Relaxed point defects in IrTa2Al3 (P4/mmm)

Each is one defect in a periodic cell, named by the atoms that it adds and removes. Nearby atoms may have rearranged, and its site needn't be the most stable one. Unless it was free, the lattice is the bulk crystal's, which may come from another functional.

One Ta vacancy (Al36Ir12Ta23), relaxed in r2SCAN:
71
Lattice="5.781 -8.6715 0 5.781 8.6715 0 8.6715 2.8905 11.1596" pbc="T T T"
Ir 5.781 -5.789 0.007
Ir 2.889 -2.887 0.018
Ir 5.782 -2.894 0.002
Ir 8.673 -2.887 0.012
Ir 2.885 -0.002 0.024
Ir 8.678 0 0.019
Ir 2.889 2.886 0.012
Ir 8.674 2.888 0.017
Ir 5.78 5.789 0.011
Al 7.199 -7.251 1.582
Al 7.224 -4.338 1.555
Al 4.342 -1.442 1.561
Al 7.221 -1.441 1.559
Al 10.144 -1.419 1.581
Al 4.342 1.444 1.559
Al 7.22 1.443 1.558
Al 10.146 1.42 1.581
Al 4.339 4.338 1.555
Al 7.221 4.339 1.556
Al 10.121 4.335 1.556
Al 7.198 7.253 1.583
Ta 8.664 -5.789 3.528
Ta 8.68 -2.88 3.526
Ta 11.561 -2.899 3.546
Ta 8.662 0.001 3.536
Ta 8.679 2.882 3.524
Ta 11.562 2.902 3.549
Ta 8.663 5.79 3.53
Ta 8.681 8.672 3.539
Ta 5.781 -2.9 3.562
Ta 5.781 0.002 3.554
Ta 5.782 2.905 3.563
Al 10.12 -1.437 5.547
Al 13.003 -1.437 5.546
Al 10.118 1.436 5.547
Al 13.004 1.436 5.546
Al 10.101 -4.33 5.572
Al 7.234 -1.451 5.576
Al 15.89 1.45 5.576
Al 7.236 1.451 5.578
Al 7.242 4.341 5.573
Al 10.102 4.33 5.572
Al 13.022 4.33 5.57
Al 10.11 7.222 5.576
Ta 11.56 -5.774 7.6
Ta 11.561 -2.88 7.594
Ta 8.681 -0.004 7.604
Ta 11.564 -0.002 7.603
Ta 14.442 -0.001 7.604
Ta 8.672 2.891 7.628
Ta 11.564 2.876 7.586
Ta 14.452 2.891 7.628
Ta 8.671 5.783 7.626
Ta 11.564 5.772 7.606
Ta 14.452 5.777 7.627
Ta 11.56 8.668 7.607
Al 12.995 -4.331 9.603
Al 10.122 -1.441 9.615
Al 13.002 -1.445 9.616
Al 15.902 -1.446 9.612
Al 10.127 1.438 9.602
Al 12.998 1.444 9.611
Al 15.905 1.446 9.607
Al 10.129 4.335 9.603
Al 12.996 4.329 9.612
Al 15.909 4.335 9.612
Al 13.003 7.229 9.611
Al 12.998 10.111 9.598
Ir 8.672 2.89 11.107
Ir 14.452 2.89 11.156
Ir 14.452 5.784 11.156

One Ir vacancy (Al36Ir11Ta24), relaxed in r2SCAN:
71
Lattice="5.781 -8.6715 0 5.781 8.6715 0 8.6715 2.8905 11.1596" pbc="T T T"
Ir 5.784 -5.767 0.001
Ir 2.882 -2.879 -0.001
Ir 5.781 0 0
Ir 8.667 -0.002 0.004
Ir 2.884 2.882 0.001
Ir 5.779 2.869 0.002
Ir 8.68 2.879 0.001
Ir 5.778 5.767 -0.001
Al 7.164 -7.293 1.477
Al 7.234 -4.328 1.541
Al 10.186 -1.379 1.472
Al 7.224 1.441 1.55
Al 10.192 1.374 1.468
Al 4.328 4.332 1.541
Al 7.228 4.332 1.532
Al 10.116 4.345 1.532
Al 7.156 7.298 1.471
Al 4.335 -1.438 1.551
Al 7.226 -1.443 1.553
Al 4.332 1.441 1.556
Ta 8.659 -5.785 3.525
Ta 5.78 -2.903 3.534
Ta 8.684 -2.878 3.525
Ta 11.563 -2.866 3.506
Ta 5.782 -0.003 3.546
Ta 8.699 0.003 3.504
Ta 5.783 2.904 3.527
Ta 8.685 2.886 3.499
Ta 11.56 2.866 3.497
Ta 8.658 5.79 3.504
Ta 8.647 8.671 3.524
Ta 11.562 -0.003 3.565
Al 10.123 -4.328 5.581
Al 13.009 -1.457 5.597
Al 7.233 -1.437 5.58
Al 10.115 -1.441 5.598
Al 4.336 1.445 5.58
Al 7.231 1.441 5.563
Al 10.117 1.445 5.58
Al 13.002 1.45 5.597
Al 7.225 4.347 5.562
Al 10.118 4.331 5.561
Al 13 4.328 5.58
Al 10.111 7.219 5.579
Ta 11.586 -5.781 7.636
Ta 14.451 -0.013 7.633
Ta 8.671 2.894 7.595
Ta 14.452 2.893 7.613
Ta 11.549 5.768 7.635
Ta 14.453 5.793 7.626
Ta 11.575 8.675 7.634
Ta 11.575 -2.899 7.656
Ta 8.674 0.025 7.662
Ta 11.548 0.005 7.66
Ta 11.535 2.888 7.656
Ta 8.671 5.757 7.654
Al 10.118 -1.454 9.627
Al 13.006 -1.441 9.627
Al 15.906 -1.441 9.618
Al 13.01 1.449 9.61
Al 15.902 1.45 9.604
Al 13.007 4.334 9.607
Al 15.898 4.329 9.609
Al 13 7.218 9.618
Al 13.077 -4.408 9.689
Al 10.042 1.516 9.691
Al 10.047 4.27 9.688
Al 13.07 10.183 9.683
Ir 14.455 0.022 11.158
Ir 17.35 0.008 11.158
Ir 11.566 2.893 11.156

One Al vacancy (Al35Ir12Ta24), relaxed in r2SCAN:
71
Lattice="5.781 -8.6715 0 5.781 8.6715 0 8.6715 2.8905 11.1596" pbc="T T T"
Ir 5.786 -5.787 0.003
Ir 2.888 -2.903 0.005
Ir 5.784 -2.88 0.006
Ir 8.67 -2.879 0.006
Ir 0.003 0.005 0.001
Ir 2.885 0.006 0.001
Ir 5.787 0.007 0.008
Ir 8.666 0.007 0.009
Ir 2.886 2.885 0.002
Ir 5.787 2.884 0.009
Ir 8.665 2.883 0.01
Ir 5.782 5.769 0.006
Al 7.227 -4.376 1.525
Al 4.324 -1.432 1.538
Al 10.128 -1.432 1.54
Al 4.293 1.447 1.53
Al 10.159 1.446 1.53
Al 4.324 4.324 1.541
Al 10.128 4.324 1.539
Al 7.225 7.269 1.523
Al 7.227 -1.442 1.555
Al 7.226 1.446 1.561
Al 7.225 4.335 1.555
Ta 8.656 -5.792 3.51
Ta 5.779 -2.897 3.528
Ta 8.672 -2.897 3.53
Ta 11.562 -2.881 3.529
Ta 5.774 0 3.536
Ta 8.677 0 3.537
Ta 11.577 0.014 3.507
Ta 5.775 2.893 3.538
Ta 8.678 2.893 3.536
Ta 11.577 2.878 3.509
Ta 8.672 5.791 3.528
Ta 8.656 8.686 3.505
Al 10.111 -4.338 5.571
Al 7.225 -1.449 5.575
Al 10.123 -1.44 5.572
Al 13.008 -1.429 5.568
Al 7.227 1.443 5.58
Al 10.132 1.443 5.571
Al 13.006 1.443 5.558
Al 15.882 1.443 5.57
Al 7.228 4.342 5.573
Al 10.122 4.333 5.568
Al 13.005 4.323 5.567
Al 10.109 7.232 5.571
Ta 11.563 -5.781 7.62
Ta 11.567 -2.887 7.623
Ta 8.672 -0.003 7.632
Ta 11.567 0 7.645
Ta 14.447 0 7.645
Ta 8.676 2.892 7.62
Ta 11.562 2.888 7.631
Ta 14.445 2.887 7.631
Ta 8.672 5.784 7.622
Ta 11.561 5.776 7.623
Ta 14.448 5.777 7.624
Ta 11.561 8.669 7.632
Al 13.014 -4.337 9.621
Al 10.115 -1.453 9.617
Al 13.028 -1.471 9.642
Al 15.899 -1.453 9.627
Al 10.113 1.45 9.628
Al 12.986 1.466 9.644
Al 15.901 1.451 9.619
Al 13 4.336 9.626
Al 15.899 4.335 9.611
Al 12.986 7.204 9.637
Al 13.028 10.138 9.634
Al 10.115 4.336 9.652
